Relaxed structures from a DFT study of Si on Zr's site paired with one Zr vacancy in ZrSi2 (Cmcm)

They can include metastable forms and reference structures, such as a clean host or a free molecule. Learned potentials proposed many of the starting structures, and made any amorphous part.

A periodic cell (65 Si and 30 Zr atoms), relaxed in r2SCAN:
95
Lattice="-7.3756 0 7.3328 -7.3756 0 -7.3328 0 -14.8658 -7.3328" pbc="T T T"
Zr -7.367 -13.299 -13.731
Si -9.217 -14.086 -11.924
Si -5.445 -14.066 -11.87
Si -7.356 -11.138 -11.899
Zr -11.054 -13.288 -10.088
Zr -7.365 -13.287 -10.079
Si -9.229 -11.146 -10.087
Si -5.708 -10.985 -10.057
Si -7.386 -8.123 -10.082
Si -4.173 -12.612 -9.207
Si -1.901 -14.054 -8.313
Si -11.039 -11.129 -8.262
Si -7.359 -11.099 -8.267
Zr -9.222 -8.974 -8.289
Si -5.556 -14.219 -8.249
Si -12.895 -14.067 -8.232
Si -9.217 -14.094 -8.249
Zr -5.597 -8.894 -8.203
Si -7.389 -6.661 -8.208
Si -3.508 -10.695 -8.07
Zr -3.689 -13.226 -6.459
Si -3.614 -8.258 -6.462
Zr -7.352 -13.285 -6.45
Zr -11.009 -13.235 -6.371
Si -12.905 -11.137 -6.407
Si -5.537 -11.083 -6.424
Si -1.803 -11.069 -6.434
Si -9.18 -11.027 -6.426
Si -10.977 -8.273 -6.361
Zr -9.243 -5.853 -6.421
Zr -5.523 -5.831 -6.43
Si -7.375 -3.715 -6.412
Si -7.523 -8.242 -6.338
Si -10.884 -10.742 -4.788
Si -7.288 -11.181 -4.673
Si -9.153 -14.266 -4.617
Si -5.516 -14.091 -4.602
Si -3.671 -11.12 -4.569
Zr -12.945 -8.952 -4.597
Zr -5.56 -8.971 -4.565
Zr -1.844 -8.991 -4.556
Si -11.046 -6.771 -4.561
Si -3.712 -6.687 -4.61
Si -7.388 -6.623 -4.628
Si -9.221 -3.707 -4.581
Si -5.531 -3.699 -4.59
Zr -7.385 -1.569 -4.59
Si -10.023 -12.458 -3.502
Zr -7.366 -13.29 -2.779
Si -5.501 -11.153 -2.751
Si -3.713 -8.156 -2.752
Zr -12.908 -5.862 -2.75
Zr -1.859 -5.858 -2.752
Zr -5.521 -5.831 -2.75
Si -11.074 -3.722 -2.751
Si -7.378 -3.722 -2.76
Si -3.679 -3.72 -2.753
Si -5.508 -0.784 -2.788
Si -9.213 -0.748 -2.755
Zr -8.845 -10.119 -2.727
Si -10.917 -8.326 -2.732
Si -7.361 -7.988 -2.75
Zr -9.227 -5.849 -2.748
Zr -5.542 -8.984 -0.918
Si -11.046 -6.752 -0.929
Si -3.712 -6.694 -0.887
Si -7.383 -6.636 -0.867
Si -12.905 -3.708 -0.922
Si -9.225 -3.708 -0.923
Si -5.53 -3.708 -0.913
Si -1.833 -3.716 -0.908
Zr -11.07 -1.562 -0.927
Zr -7.377 -1.589 -0.939
Zr -3.682 -1.591 -0.903
Si -7.277 -11.207 -0.846
Si -7.506 -8.259 0.846
Zr -9.236 -5.853 0.923
Zr -5.521 -5.839 0.937
Si -11.066 -3.715 0.909
Si -7.368 -3.72 0.908
Si -3.691 -3.715 0.922
Si -9.209 -0.831 0.871
Si -5.512 -0.808 0.933
Si -12.899 -0.72 0.934
Si -1.834 -0.72 0.891
Si -7.381 -6.68 2.711
Si -9.211 -3.72 2.744
Zr -11.045 -1.579 2.73
Si -5.521 -3.711 2.757
Zr -7.355 -1.584 2.761
Zr -3.672 -1.56 2.754
Si -7.36 -3.731 4.59
Si -9.216 -0.814 4.619
Si -5.529 -0.735 4.584
Zr -7.35 -1.578 6.42

A periodic cell (65 Si and 30 Zr atoms), relaxed in r2SCAN:
95
Lattice="-7.3756 0 7.3328 -7.3756 0 -7.3328 0 -14.8658 -7.3328" pbc="T T T"
Zr -7.369 -13.31 -13.701
Si -9.224 -14.147 -11.897
Si -7.387 -11.145 -11.918
Si -5.405 -14.068 -11.803
Zr -11.065 -13.297 -10.072
Zr -7.401 -13.299 -10.069
Si -5.505 -11.205 -10.096
Si -9.219 -11.148 -10.079
Si -7.373 -8.206 -10.078
Si -13.043 -13.997 -8.3
Si -5.403 -14.035 -8.319
Si -1.839 -14.022 -8.323
Si -11.059 -11.141 -8.26
Si -7.375 -11.149 -8.254
Zr -5.518 -9.033 -8.261
Si -9.232 -14.144 -8.242
Si -3.695 -11.212 -8.245
Zr -9.221 -8.996 -8.249
Si -7.369 -6.672 -8.246
Zr -11.052 -13.288 -6.389
Zr -7.382 -13.304 -6.438
Zr -3.685 -13.31 -6.385
Si -12.926 -11.156 -6.421
Si -5.526 -11.164 -6.424
Si -1.835 -11.164 -6.394
Si -9.188 -11.139 -6.449
Si -11.07 -8.199 -6.423
Si -7.358 -8.217 -6.423
Si -3.691 -8.233 -6.417
Zr -9.217 -5.864 -6.416
Zr -5.529 -5.87 -6.414
Si -7.371 -3.717 -6.418
Si -11.063 -10.993 -4.739
Si -7.365 -11.222 -4.555
Si -3.68 -11.147 -4.585
Zr -12.919 -8.992 -4.588
Zr -9.197 -8.985 -4.598
Zr -5.539 -9.03 -4.572
Zr -1.848 -8.999 -4.579
Si -11.061 -6.662 -4.585
Si -7.37 -6.67 -4.587
Si -3.692 -6.682 -4.584
Si -9.223 -3.706 -4.586
Si -5.537 -3.714 -4.582
Zr -7.38 -1.581 -4.58
Si -9.132 -14.067 -4.486
Si -5.675 -13.988 -4.502
Si -10.86 -12.782 -3.188
Si -9.114 -11.143 -2.78
Si -11.058 -8.21 -2.759
Si -5.569 -11.223 -2.746
Si -7.376 -8.206 -2.747
Si -3.696 -8.21 -2.746
Zr -12.905 -5.87 -2.748
Zr -9.22 -5.864 -2.747
Zr -5.534 -5.869 -2.745
Zr -1.846 -5.871 -2.746
Si -11.067 -3.723 -2.746
Si -7.38 -3.723 -2.742
Si -3.688 -3.735 -2.74
Si -9.224 -0.805 -2.739
Si -5.516 -0.757 -2.728
Si -7.383 -11.268 -0.972
Zr -9.225 -9.05 -0.927
Zr -5.545 -9.036 -0.924
Si -11.06 -6.685 -0.913
Si -7.381 -6.677 -0.912
Si -3.693 -6.667 -0.916
Si -12.905 -3.71 -0.91
Si -9.223 -3.708 -0.903
Si -5.535 -3.708 -0.908
Si -1.842 -3.71 -0.919
Zr -11.07 -1.573 -0.909
Zr -7.381 -1.574 -0.9
Zr -3.696 -1.581 -0.904
Si -7.387 -8.225 0.91
Zr -9.223 -5.869 0.922
Zr -5.536 -5.868 0.92
Si -11.065 -3.723 0.93
Si -7.379 -3.717 0.932
Si -3.69 -3.718 0.918
Si -12.896 -0.668 0.926
Si -5.533 -0.656 0.929
Si -1.843 -0.714 0.883
Si -9.235 -0.731 0.963
Si -7.379 -6.674 2.747
Si -9.215 -3.716 2.762
Si -5.527 -3.71 2.753
Zr -11.07 -1.604 2.754
Zr -7.36 -1.581 2.757
Zr -3.692 -1.571 2.756
Si -7.374 -3.729 4.591
Si -9.207 -0.715 4.609
Si -5.567 -0.677 4.592
Zr -7.358 -1.577 6.43

A periodic cell (65 Si and 30 Zr atoms), relaxed in r2SCAN:
95
Lattice="-7.3756 0 7.3328 -7.3756 0 -7.3328 0 -14.8658 -7.3328" pbc="T T T"
Zr -7.384 -13.309 -13.766
Si -9.229 -14.132 -11.936
Si -5.405 -14.072 -11.869
Si -7.377 -11.151 -11.922
Zr -11.065 -13.307 -10.095
Zr -7.381 -13.303 -10.131
Si -9.217 -11.159 -10.101
Si -5.574 -11.135 -10.074
Si -7.378 -8.217 -10.085
Si -3.661 -12.75 -9.815
Si -12.906 -14.13 -8.259
Si -5.552 -14.068 -8.275
Si -1.943 -14.131 -8.313
Si -11.071 -11.148 -8.255
Si -7.379 -6.676 -8.253
Si -9.06 -13.977 -8.179
Si -7.377 -11.242 -8.2
Zr -9.214 -9.034 -8.247
Zr -5.548 -9.005 -8.239
Si -3.684 -11.026 -8.129
Zr -11.059 -13.303 -6.45
Zr -3.691 -13.289 -6.435
Si -12.901 -11.16 -6.429
Si -9.179 -11.232 -6.419
Si -5.587 -11.225 -6.421
Si -1.835 -11.148 -6.405
Si -11.06 -8.223 -6.419
Si -7.386 -8.219 -6.416
Si -3.693 -8.198 -6.416
Zr -9.22 -5.867 -6.422
Zr -5.536 -5.865 -6.42
Si -7.377 -3.717 -6.422
Si -5.689 -13.972 -4.682
Si -9.215 -14.054 -4.583
Si -11.074 -11.178 -4.599
Si -7.386 -11.244 -4.631
Si -3.681 -11.146 -4.578
Zr -12.902 -9.018 -4.582
Zr -9.222 -9.039 -4.589
Zr -5.542 -9.036 -4.596
Zr -1.844 -9.001 -4.588
Si -11.06 -6.679 -4.587
Si -7.379 -6.677 -4.587
Si -3.692 -6.672 -4.585
Si -9.221 -3.709 -4.586
Si -5.535 -3.712 -4.58
Zr -7.388 -1.579 -4.566
Si -7.374 -8.216 -2.759
Si -3.689 -8.218 -2.756
Zr -12.906 -5.867 -2.755
Zr -9.22 -5.866 -2.753
Zr -5.53 -5.871 -2.755
Zr -1.846 -5.871 -2.756
Si -11.063 -3.713 -2.755
Si -3.687 -3.727 -2.758
Si -5.488 -0.734 -2.756
Zr -7.38 -13.3 -2.726
Si -5.537 -11.159 -2.745
Si -9.175 -11.116 -2.728
Si -11.063 -8.212 -2.747
Si -7.377 -3.727 -2.749
Si -9.231 -0.705 -2.717
Si -7.369 -11.142 -0.913
Zr -9.207 -8.977 -0.907
Zr -5.531 -9.001 -0.921
Si -11.066 -6.663 -0.92
Si -7.372 -6.666 -0.924
Si -3.684 -6.684 -0.921
Si -12.903 -3.709 -0.924
Si -9.223 -3.708 -0.914
Si -5.537 -3.717 -0.92
Si -1.838 -3.718 -0.931
Zr -11.073 -1.569 -0.907
Zr -7.38 -1.578 -0.946
Zr -3.686 -1.602 -0.889
Si -7.365 -8.197 0.918
Zr -9.216 -5.867 0.912
Zr -5.53 -5.87 0.912
Si -11.061 -3.73 0.91
Si -7.372 -3.721 0.908
Si -3.69 -3.734 0.909
Si -1.83 -0.768 0.891
Si -12.923 -0.737 0.934
Si -9.169 -0.673 0.905
Si -5.574 -0.679 0.908
Si -9.217 -3.714 2.741
Si -5.528 -3.71 2.735
Zr -11.064 -1.587 2.708
Zr -3.679 -1.573 2.725
Si -7.372 -6.668 2.751
Zr -7.368 -1.579 2.756
Si -5.522 -0.704 4.528
Si -7.372 -3.728 4.567
Si -9.255 -0.756 4.554
Zr -7.359 -1.583 6.386

A periodic cell (65 Si and 30 Zr atoms), relaxed in r2SCAN:
95
Lattice="-7.3756 0 7.3328 -7.3756 0 -7.3328 0 -14.8658 -7.3328" pbc="T T T"
Zr -7.375 -13.312 -13.751
Si -9.217 -14.125 -11.92
Si -5.418 -14.077 -11.908
Si -7.387 -11.159 -11.929
Zr -11.058 -13.312 -10.089
Zr -7.356 -13.286 -10.087
Si -9.226 -11.163 -10.107
Si -5.464 -11.216 -10.108
Si -7.364 -8.217 -10.083
Si -4.673 -13.367 -9.04
Si -12.904 -14.131 -8.254
Si -1.936 -14.05 -8.305
Si -3.634 -11.171 -8.283
Si -11.075 -11.146 -8.253
Zr -5.528 -9.079 -8.254
Si -7.369 -6.677 -8.254
Si -9.12 -14.05 -8.202
Si -7.424 -11.169 -8.226
Zr -9.22 -9.024 -8.249
Si -6.405 -13.362 -7.451
Zr -11.053 -13.301 -6.449
Zr -3.7 -13.286 -6.421
Si -12.891 -11.161 -6.432
Si -9.202 -11.204 -6.414
Si -5.591 -11.216 -6.399
Si -1.83 -11.163 -6.401
Si -11.058 -8.224 -6.416
Si -7.375 -8.213 -6.421
Si -3.693 -8.218 -6.426
Zr -9.215 -5.861 -6.42
Zr -5.53 -5.862 -6.422
Si -7.374 -3.709 -6.421
Si -5.639 -14.077 -4.601
Si -9.216 -14 -4.588
Si -11.041 -11.216 -4.571
Si -7.393 -11.215 -4.603
Si -3.67 -11.159 -4.579
Zr -12.89 -9.04 -4.583
Zr -9.216 -9.04 -4.587
Zr -5.542 -9.04 -4.592
Zr -1.84 -9.011 -4.588
Si -11.06 -6.678 -4.589
Si -7.372 -6.678 -4.586
Si -3.691 -6.68 -4.591
Si -9.217 -3.696 -4.588
Si -5.532 -3.7 -4.575
Zr -7.375 -1.556 -4.573
Si -9.232 -11.204 -2.76
Si -11.057 -8.213 -2.754
Si -7.374 -8.223 -2.759
Si -3.688 -8.211 -2.757
Zr -12.902 -5.862 -2.753
Zr -9.217 -5.861 -2.756
Zr -5.528 -5.866 -2.752
Zr -1.842 -5.867 -2.757
Si -11.059 -3.709 -2.754
Si -3.689 -3.714 -2.751
Zr -7.38 -13.301 -2.727
Si -5.541 -11.162 -2.743
Si -7.364 -3.708 -2.748
Si -9.227 -0.744 -2.733
Si -5.459 -0.594 -2.691
Si -7.358 -11.146 -0.922
Zr -9.212 -9.024 -0.926
Zr -5.529 -9.001 -0.921
Si -11.063 -6.677 -0.921
Si -7.374 -6.676 -0.924
Si -3.683 -6.677 -0.918
Si -12.904 -3.704 -0.921
Si -9.211 -3.705 -0.914
Si -5.529 -3.709 -0.921
Si -1.846 -3.705 -0.928
Zr -11.058 -1.574 -0.9
Zr -7.376 -1.568 -0.941
Zr -3.682 -1.567 -0.902
Si -5.6 -0.594 0.847
Si -7.369 -8.211 0.914
Zr -9.215 -5.867 0.914
Zr -5.529 -5.866 0.91
Si -11.057 -3.722 0.922
Si -7.368 -3.714 0.91
Si -3.694 -3.707 0.905
Si -12.918 -0.755 0.919
Si -9.173 -0.687 0.94
Si -1.831 -0.744 0.891
Si -7.366 -6.679 2.748
Si -9.216 -3.708 2.745
Si -5.525 -3.7 2.733
Zr -11.072 -1.569 2.725
Zr -3.683 -1.555 2.731
Zr -7.362 -1.569 2.767
Si -7.375 -3.722 4.569
Si -5.516 -0.755 4.571
Si -9.26 -0.686 4.551
Zr -7.375 -1.574 6.391

A periodic cell (80 Si and 40 Zr atoms), relaxed in r2SCAN:
120
Lattice="-9.2195 -7.4329 -7.3328 -9.2195 -7.4329 7.3328 -9.2195 7.4329 7.3328" pbc="T T T"
Si -11.063 -6.666 -4.583
Si -14.751 -8.2 -2.75
Si -11.063 -8.2 -2.75
Zr -12.907 -5.858 -2.75
Zr -9.22 -5.858 -2.75
Si -14.751 -3.723 -2.75
Si -11.063 -3.723 -2.75
Si -7.376 -3.723 -2.75
Si -14.751 -11.143 -0.917
Zr -16.595 -9.008 -0.917
Zr -12.907 -9.008 -0.917
Si -14.751 -6.666 -0.917
Si -11.063 -6.666 -0.917
Si -16.595 -3.71 -0.917
Si -12.907 -3.71 -0.917
Si -9.22 -3.71 -0.917
Si -5.532 -3.71 -0.917
Zr -14.751 -1.575 -0.917
Zr -11.063 -1.575 -0.917
Zr -7.376 -1.575 -0.917
Zr -3.688 -1.575 -0.917
Zr -18.439 -13.291 0.917
Si -16.595 -11.156 0.917
Si -18.439 -8.2 0.917
Si -14.751 -8.2 0.917
Si -11.063 -8.2 0.917
Zr -16.595 -5.858 0.917
Zr -12.907 -5.858 0.917
Zr -9.22 -5.858 0.917
Si -18.439 -3.723 0.917
Si -14.751 -3.723 0.917
Si -11.063 -3.723 0.917
Si -7.376 -3.723 0.917
Si -16.595 -0.767 0.917
Si -12.907 -0.767 0.917
Si -9.22 -0.767 0.917
Si -5.532 -0.767 0.917
Si -1.844 -0.767 0.917
Si -18.439 -11.143 2.75
Si -14.751 -11.143 2.75
Zr -20.283 -9.008 2.75
Zr -16.595 -9.008 2.75
Zr -12.907 -9.008 2.75
Si -18.439 -6.666 2.75
Si -14.751 -6.666 2.75
Si -11.063 -6.666 2.75
Si -20.283 -3.71 2.75
Si -16.595 -3.71 2.75
Si -12.907 -3.71 2.75
Si -9.22 -3.71 2.75
Si -5.532 -3.71 2.75
Zr -18.439 -1.575 2.75
Zr -14.751 -1.575 2.75
Zr -11.063 -1.575 2.75
Zr -7.376 -1.575 2.75
Zr -3.688 -1.575 2.75
Si -16.595 0.767 2.75
Si -12.907 0.767 2.75
Si -9.22 0.767 2.75
Si -5.532 0.767 2.75
Si -22.127 -8.2 4.583
Si -18.439 -8.2 4.583
Si -14.751 -8.2 4.583
Si -11.063 -8.2 4.583
Zr -23.971 -5.858 4.583
Zr -20.283 -5.858 4.583
Zr -16.595 -5.858 4.583
Zr -12.907 -5.858 4.583
Zr -9.22 -5.858 4.583
Si -22.127 -3.723 4.583
Si -18.439 -3.723 4.583
Si -14.751 -3.723 4.583
Si -11.063 -3.723 4.583
Si -7.376 -3.723 4.583
Si -16.595 -0.767 4.583
Si -12.907 -0.767 4.583
Si -9.22 -0.767 4.583
Zr -14.751 1.575 4.583
Zr -11.063 1.575 4.583
Zr -7.376 1.575 4.583
Si -12.907 3.71 4.583
Si -9.22 3.71 4.583
Si -25.815 -6.666 6.416
Si -22.127 -6.666 6.416
Si -18.439 -6.666 6.416
Si -14.751 -6.666 6.416
Si -11.063 -6.666 6.416
Si -20.283 -3.71 6.416
Si -16.595 -3.71 6.416
Si -12.907 -3.71 6.416
Si -9.22 -3.71 6.416
Zr -18.439 -1.575 6.416
Zr -14.751 -1.575 6.416
Zr -11.063 -1.575 6.416
Si -16.595 0.767 6.416
Si -12.907 0.767 6.416
Si -9.22 0.767 6.416
Si -11.063 3.723 6.416
Zr -9.22 5.858 6.416
Zr -23.971 -5.858 8.249
Zr -20.283 -5.858 8.249
Zr -16.595 -5.858 8.249
Zr -12.907 -5.858 8.249
Si -22.127 -3.723 8.249
Si -18.439 -3.723 8.249
Si -14.751 -3.723 8.249
Si -11.063 -3.723 8.249
Si -16.595 -0.767 8.249
Si -12.907 -0.767 8.249
Zr -14.751 1.575 8.249
Zr -11.063 1.575 8.249
Si -12.907 3.71 8.249
Si -20.283 -3.71 10.083
Si -16.595 -3.71 10.083
Si -12.907 -3.71 10.083
Zr -18.439 -1.575 10.083
Zr -14.751 -1.575 10.083
Si -16.595 0.767 10.083
Si -12.907 0.767 10.083
Si -16.595 -0.767 11.916

A periodic cell (81 Si and 38 Zr atoms), relaxed in r2SCAN:
119
Lattice="-9.2195 -7.4329 -7.3328 -9.2195 -7.4329 7.3328 -9.2195 7.4329 7.3328" pbc="T T T"
Si -10.93 -6.597 -4.506
Si -14.749 -8.194 -2.755
Si -11.05 -8.196 -2.768
Zr -12.903 -5.832 -2.746
Si -14.756 -3.711 -2.744
Si -7.336 -3.718 -2.736
Si -11.133 -3.493 -2.633
Si -9.334 -5.189 -2.255
Si -10.979 -6.667 -0.99
Si -14.751 -11.146 -0.914
Zr -16.585 -8.998 -0.925
Zr -12.92 -9.015 -0.927
Si -14.741 -6.658 -0.918
Si -16.595 -3.706 -0.915
Si -5.539 -3.706 -0.921
Si -12.905 -3.641 -0.909
Zr -14.762 -1.56 -0.913
Zr -3.685 -1.567 -0.917
Zr -7.362 -1.532 -0.91
Si -9.375 -3.356 -0.75
Si -12.773 -0.905 0.837
Zr -18.437 -13.29 0.887
Si -16.585 -11.157 0.917
Si -18.429 -8.201 0.908
Si -14.756 -8.207 0.92
Si -11.069 -8.167 0.895
Zr -16.6 -5.865 0.919
Zr -12.882 -5.832 0.886
Zr -9.233 -5.794 0.875
Si -18.445 -3.722 0.926
Si -14.77 -3.715 0.916
Si -7.359 -3.695 0.914
Si -11.113 -3.613 0.917
Si -9.338 -0.846 0.858
Si -5.527 -0.752 0.918
Si -16.581 -0.704 0.946
Si -1.855 -0.712 0.948
Si -14.747 -11.155 2.739
Zr -20.277 -9.018 2.723
Zr -12.902 -8.999 2.741
Si -11.057 -6.653 2.732
Si -14.74 -6.649 2.736
Si -5.535 -3.711 2.742
Zr -18.438 -1.576 2.733
Zr -14.74 -1.566 2.746
Zr -7.378 -1.55 2.746
Si -12.923 0.693 2.702
Si -9.207 0.729 2.72
Si -18.441 -11.216 2.761
Zr -16.612 -9.016 2.764
Si -18.427 -6.732 2.784
Si -20.289 -3.724 2.761
Si -16.59 -3.714 2.752
Si -12.925 -3.705 2.767
Si -9.227 -3.691 2.765
Zr -11.067 -1.56 2.791
Zr -3.697 -1.578 2.753
Si -16.71 0.85 2.815
Si -5.515 0.782 2.753
Si -22.009 -8.312 4.642
Si -14.75 -8.19 4.573
Si -11.061 -8.2 4.571
Zr -23.979 -5.868 4.583
Zr -20.287 -5.881 4.569
Zr -16.589 -5.865 4.589
Zr -12.904 -5.864 4.575
Zr -9.219 -5.856 4.576
Si -22.134 -3.735 4.585
Si -18.441 -3.735 4.584
Si -14.755 -3.727 4.575
Si -11.066 -3.721 4.588
Si -7.37 -3.718 4.57
Si -12.917 -0.757 4.588
Si -16.618 -0.739 4.567
Si -9.21 -0.745 4.59
Zr -14.731 1.568 4.564
Zr -11.072 1.568 4.569
Zr -7.375 1.577 4.578
Si -12.911 3.714 4.57
Si -9.225 3.712 4.575
Si -18.569 -8.319 4.661
Si -16.697 0.806 6.329
Si -22.098 -6.758 6.415
Si -25.815 -6.668 6.405
Si -18.47 -6.734 6.41
Si -11.065 -6.676 6.407
Si -14.736 -6.644 6.415
Si -20.292 -3.726 6.407
Si -16.594 -3.716 6.41
Si -12.913 -3.711 6.421
Si -9.212 -3.701 6.415
Zr -18.442 -1.592 6.427
Zr -14.752 -1.579 6.405
Zr -11.066 -1.568 6.411
Si -12.917 0.772 6.416
Si -9.22 0.783 6.417
Si -11.063 3.721 6.418
Zr -9.217 5.871 6.424
Zr -23.98 -5.873 8.238
Zr -16.586 -5.864 8.238
Si -22.132 -3.728 8.239
Si -18.439 -3.728 8.233
Si -11.068 -3.727 8.242
Si -12.917 -0.765 8.241
Si -16.594 -0.721 8.22
Zr -14.771 1.572 8.228
Zr -20.286 -5.878 8.254
Zr -12.893 -5.868 8.256
Si -14.752 -3.723 8.257
Zr -11.067 1.559 8.26
Si -12.907 3.708 8.251
Si -20.282 -3.718 10.061
Si -16.592 -3.709 10.076
Si -12.914 -3.716 10.07
Zr -18.438 -1.564 10.066
Zr -14.753 -1.561 10.081
Si -12.929 0.71 10.108
Si -16.607 0.781 10.064
Si -16.593 -0.759 11.903

A periodic cell (81 Si and 38 Zr atoms), relaxed in r2SCAN:
119
Lattice="-9.2195 -7.4329 -7.3328 -9.2195 -7.4329 7.3328 -9.2195 7.4329 7.3328" pbc="T T T"
Si -10.932 -6.599 -4.505
Si -14.75 -8.219 -2.755
Zr -12.913 -5.876 -2.755
Si -14.743 -3.717 -2.754
Si -11.056 -8.159 -2.739
Si -11.117 -3.697 -2.744
Si -7.324 -3.697 -2.744
Si -9.22 -5.302 -2.249
Si -10.861 -6.619 -0.951
Si -14.756 -11.148 -0.918
Zr -16.589 -8.998 -0.919
Zr -12.914 -9.022 -0.917
Si -14.734 -6.687 -0.919
Si -16.603 -3.708 -0.921
Si -12.919 -3.712 -0.911
Si -5.522 -3.712 -0.911
Zr -14.772 -1.566 -0.921
Zr -11.08 -1.554 -0.902
Zr -7.36 -1.554 -0.902
Zr -3.668 -1.566 -0.921
Si -9.22 -3.6 -0.664
Zr -18.44 -13.283 0.886
Si -16.585 -11.155 0.91
Si -18.44 -8.218 0.917
Si -14.751 -8.221 0.917
Si -11.022 -8.095 0.894
Zr -16.587 -5.869 0.911
Zr -12.879 -5.874 0.89
Si -11.062 -3.765 0.949
Si -7.379 -3.765 0.949
Si -18.44 -3.72 0.917
Si -14.746 -3.724 0.912
Si -12.924 -0.778 0.915
Si -9.22 -0.766 0.922
Si -5.516 -0.778 0.915
Si -16.591 -0.717 0.948
Si -1.849 -0.717 0.948
Zr -12.9 -9.006 2.731
Si -18.44 -6.676 2.749
Si -14.729 -6.672 2.737
Si -10.92 -6.545 2.659
Si -9.22 -3.783 2.71
Si -12.925 -3.713 2.744
Si -5.516 -3.713 2.744
Zr -18.44 -1.579 2.747
Zr -11.068 -1.584 2.748
Zr -7.373 -1.584 2.748
Si -18.44 -11.251 2.811
Si -14.74 -11.149 2.754
Zr -20.284 -9.024 2.754
Zr -16.596 -9.024 2.754
Si -20.285 -3.719 2.752
Si -16.595 -3.719 2.752
Zr -14.756 -1.582 2.756
Zr -3.685 -1.582 2.756
Si -16.729 0.834 2.828
Si -12.92 0.759 2.751
Si -9.22 0.77 2.754
Si -5.52 0.759 2.751
Si -11.069 -8.136 4.533
Si -22.141 -8.212 4.577
Si -18.44 -8.22 4.589
Si -14.739 -8.212 4.577
Zr -23.992 -5.873 4.561
Zr -20.293 -5.876 4.574
Zr -16.587 -5.876 4.574
Zr -12.888 -5.873 4.561
Zr -9.22 -5.848 4.605
Si -22.137 -3.733 4.58
Si -18.44 -3.737 4.584
Si -14.743 -3.733 4.58
Si -11.063 -3.715 4.589
Si -7.377 -3.715 4.589
Si -12.911 -0.786 4.578
Si -9.22 -0.779 4.579
Si -16.605 -0.726 4.594
Zr -14.747 1.557 4.578
Zr -11.073 1.569 4.582
Zr -7.367 1.569 4.582
Si -12.917 3.716 4.578
Si -9.22 3.719 4.571
Si -25.81 -6.682 6.412
Si -22.15 -6.656 6.411
Si -18.44 -6.664 6.411
Si -14.73 -6.656 6.411
Si -11.069 -6.682 6.412
Si -20.294 -3.726 6.414
Si -16.586 -3.726 6.414
Si -12.904 -3.715 6.415
Si -9.22 -3.692 6.423
Zr -18.44 -1.612 6.414
Zr -14.747 -1.589 6.416
Zr -11.071 -1.565 6.414
Si -12.926 0.746 6.414
Si -16.799 0.814 6.381
Si -9.22 0.76 6.413
Si -11.057 3.725 6.412
Zr -9.22 5.879 6.41
Zr -20.293 -5.875 8.247
Zr -16.587 -5.875 8.247
Si -22.126 -3.728 8.245
Si -18.44 -3.73 8.242
Si -14.754 -3.728 8.245
Si -11.075 -3.722 8.242
Si -16.638 -0.662 8.227
Zr -14.781 1.559 8.223
Zr -11.073 1.563 8.244
Si -12.915 3.709 8.245
Zr -23.985 -5.872 8.261
Zr -12.894 -5.872 8.261
Si -12.91 -0.788 8.25
Si -16.741 0.888 9.992
Si -20.284 -3.712 10.071
Si -16.596 -3.712 10.071
Si -12.921 -3.717 10.087
Zr -18.44 -1.563 10.076
Zr -14.76 -1.573 10.064
Si -12.931 0.761 10.07
Si -16.591 -0.704 11.866
